Relaxed structures from a DFT study of the reaction Ge-H* + Hf(NEtMe)4 → Ge-Hf(NEtMe)3* + HNEtMe (ligand exchange on a hydrogen-ended surface) on Ge(100)-(2×1), with one H on each dimer atom

They can include metastable forms and reference structures, such as a clean host or a free molecule. Learned potentials proposed many of the starting structures, and made any amorphous part.

A slab (C9Ge56H47HfN3), relaxed in r2SCAN+rVV10 with the first 32 atoms held:
116
Lattice="11.3135 0 0 0 11.3135 0 0 0 30" pbc="T T F"
H 3.677 0.848 6.007
H 9.331 0.846 6
H 4.808 1.98 6.007
H 10.467 1.982 6
H 0.846 3.674 6
H 6.505 3.677 6.007
H 1.982 4.811 6
H 7.637 4.808 6.007
H 3.674 6.503 6
H 9.334 6.505 6.007
H 4.811 7.639 6
H 10.465 7.637 6.007
H 0.848 9.334 6.007
H 6.503 9.331 6
H 1.98 10.465 6.007
H 7.639 10.467 6
Ge 2.828 0 6.937
Ge 8.485 0 6.937
Ge 0 2.828 6.937
Ge 5.657 2.828 6.937
Ge 2.828 5.657 6.937
Ge 8.485 5.657 6.937
Ge 0 8.485 6.937
Ge 5.657 8.485 6.937
Ge 1.414 1.414 8.352
Ge 7.071 1.414 8.352
Ge 4.243 4.243 8.352
Ge 9.899 4.243 8.352
Ge 1.414 7.071 8.352
Ge 7.071 7.071 8.352
Ge 4.243 9.899 8.352
Ge 9.899 9.899 8.352
Ge 11.291 0.022 9.759
Ge 2.808 2.849 9.755
Ge 8.505 2.809 9.763
Ge 0.02 5.636 9.754
Ge 5.634 5.679 9.76
Ge 2.853 8.463 9.762
Ge 8.46 8.51 9.756
Ge 5.682 11.288 9.756
Ge 4.247 1.412 11.078
Ge 7.069 4.248 11.092
Ge 9.896 7.073 11.076
Ge 1.412 9.897 11.085
Ge 1.415 4.244 11.243
Ge 9.895 1.409 11.256
Ge 4.25 7.073 11.261
Ge 7.07 9.9 11.257
Ge 2.833 0 12.439
Ge 5.658 2.821 12.447
Ge 8.479 5.676 12.448
Ge 11.306 8.48 12.441
Ge -0.001 2.835 12.698
Ge 2.824 5.657 12.706
Ge 5.673 8.481 12.729
Ge 8.492 11.298 12.723
Ge 1.492 1.336 13.984
Ge 6.992 1.487 14.01
Ge 4.321 4.161 13.994
Ge 9.823 4.341 13.978
Ge 7.2 7.027 14.042
Ge 1.314 7.14 13.994
Ge 9.947 9.76 14.013
Ge 4.161 9.977 14.001
Ge 7.96 3.379 15.227
Ge 6.198 5.129 15.225
Ge 2.274 9.018 15.226
Ge 0.516 10.776 15.209
Ge 5.11 0.535 15.26
Ge 3.347 2.302 15.253
Ge 10.742 6.213 15.253
Ge 8.972 8.004 15.465
H 9.2 0.708 16.564
H 11.189 5.718 16.644
H 5.464 0.16 16.714
H 2.971 2.672 16.702
H 8.332 3.073 16.69
H 5.846 5.406 16.698
H 2.593 8.664 16.69
H 0.209 11.13 16.675
H 7.926 10.823 16.784
H 5.127 8.072 16.936
C 8.598 0.199 17.329
H 7.95 0.944 17.811
H 4.445 6.763 17.913
C 4.933 7.738 17.959
Hf 8.814 8.901 18.096
H 0.231 8.343 18.155
H 6.887 6.912 18.286
N 9.429 10.799 18.285
H 10.811 1.05 18.384
H 4.232 8.439 18.415
H 0.361 6.644 18.574
H 8.777 5.095 18.739
C 6.229 7.666 18.75
N 6.945 8.934 18.81
C 11.301 7.608 18.936
H 5.332 10.314 18.91
C 10.257 0.382 19.062
N 9.868 7.59 19.19
H 10.449 4.87 19.253
H 0.652 10.414 19.358
C 6.215 9.994 19.475
C 9.455 5.168 19.593
H 6.861 10.863 19.603
H 9.609 1.038 19.665
H 6.021 7.305 19.771
H 0.553 7.889 19.834
C 11.23 10.955 19.956
C 9.453 6.587 20.156
H 9.132 4.451 20.352
H 8.445 6.838 20.498
H 5.876 9.671 20.47
H 0.452 0.342 20.599
H 10.707 10.235 20.59
H 10.105 6.636 21.041

A slab (C9Ge56H47HfN3), relaxed in r2SCAN+rVV10 with the first 32 atoms held:
116
Lattice="11.3135 0 0 0 11.3135 0 0 0 30" pbc="T T F"
H 3.677 0.848 6.007
H 9.331 0.846 6
H 4.808 1.98 6.007
H 10.467 1.982 6
H 0.846 3.674 6
H 6.505 3.677 6.007
H 1.982 4.811 6
H 7.637 4.808 6.007
H 3.674 6.503 6
H 9.334 6.505 6.007
H 4.811 7.639 6
H 10.465 7.637 6.007
H 0.848 9.334 6.007
H 6.503 9.331 6
H 1.98 10.465 6.007
H 7.639 10.467 6
Ge 2.828 0 6.937
Ge 8.485 0 6.937
Ge 0 2.828 6.937
Ge 5.657 2.828 6.937
Ge 2.828 5.657 6.937
Ge 8.485 5.657 6.937
Ge 0 8.485 6.937
Ge 5.657 8.485 6.937
Ge 1.414 1.414 8.352
Ge 7.071 1.414 8.352
Ge 4.243 4.243 8.352
Ge 9.899 4.243 8.352
Ge 1.414 7.071 8.352
Ge 7.071 7.071 8.352
Ge 4.243 9.899 8.352
Ge 9.899 9.899 8.352
Ge 11.291 0.023 9.759
Ge 2.807 2.85 9.756
Ge 8.507 2.804 9.76
Ge 0.021 5.639 9.755
Ge 5.634 5.68 9.76
Ge 2.849 8.464 9.762
Ge 8.46 8.508 9.757
Ge 5.684 11.287 9.755
Ge 4.25 1.412 11.074
Ge 7.073 4.245 11.085
Ge 9.896 7.073 11.081
Ge 1.407 9.898 11.089
Ge 1.415 4.247 11.244
Ge 9.895 1.409 11.259
Ge 4.246 7.076 11.258
Ge 7.068 9.896 11.258
Ge 5.656 2.828 12.44
Ge 8.49 5.658 12.446
Ge 2.84 11.31 12.434
Ge 11.291 8.494 12.451
Ge -0.001 2.84 12.699
Ge 2.823 5.662 12.708
Ge 5.67 8.474 12.729
Ge 8.488 11.296 12.723
Ge 1.502 1.343 13.966
Ge 6.99 1.491 13.992
Ge 4.327 4.168 13.995
Ge 9.829 4.337 14.003
Ge 7.208 7.011 14.018
Ge 1.309 7.151 13.987
Ge 9.938 9.775 14.044
Ge 4.162 9.977 14.008
Ge 3.348 2.31 15.246
Ge 7.963 3.354 15.24
Ge 6.21 5.125 15.232
Ge 2.262 9.025 15.228
Ge 0.526 10.801 15.209
Ge 5.115 0.549 15.251
Ge 10.751 6.226 15.266
Ge 8.96 7.995 15.461
H 4.978 7.646 16.476
H 6.057 9.036 16.573
H 5.493 0.195 16.703
H 2.966 2.675 16.694
H 8.327 2.986 16.695
H 5.861 5.437 16.7
H 11.224 5.781 16.665
H 2.55 8.658 16.695
H 0.279 11.217 16.671
C 5.412 8.372 17.178
H 9.116 0.399 17.298
H 4.598 8.999 17.562
H 9.859 10.157 17.633
Hf 8.009 8.481 18.036
C 9.237 10.952 18.081
N 6.164 7.723 18.237
H 8.863 5.83 18.305
H 6.932 0.927 18.521
H 4.658 6.298 18.471
N 7.966 10.42 18.54
H 9.827 0.075 18.9
H 10.499 5.924 18.95
H 5.228 10.476 18.972
C 5.311 6.927 19.094
C 7.16 0.101 19.213
C 9.456 6.191 19.157
N 9.301 7.63 19.312
H 6.663 5.296 19.498
H 4.641 7.596 19.657
C 5.873 10.841 19.771
H 7.753 0.546 20.028
H 9.121 5.632 20.039
C 6.097 6.05 20.048
H 5.325 0.293 20.322
H 11.114 7.794 20.34
H 10.158 9.27 20.253
C 10.089 8.188 20.398
H 6.08 10.008 20.447
H 6.8 6.643 20.637
H 5.423 5.535 20.733
C 9.509 7.908 21.78
H 8.516 8.352 21.868
H 9.42 6.837 21.971
H 10.146 8.332 22.559
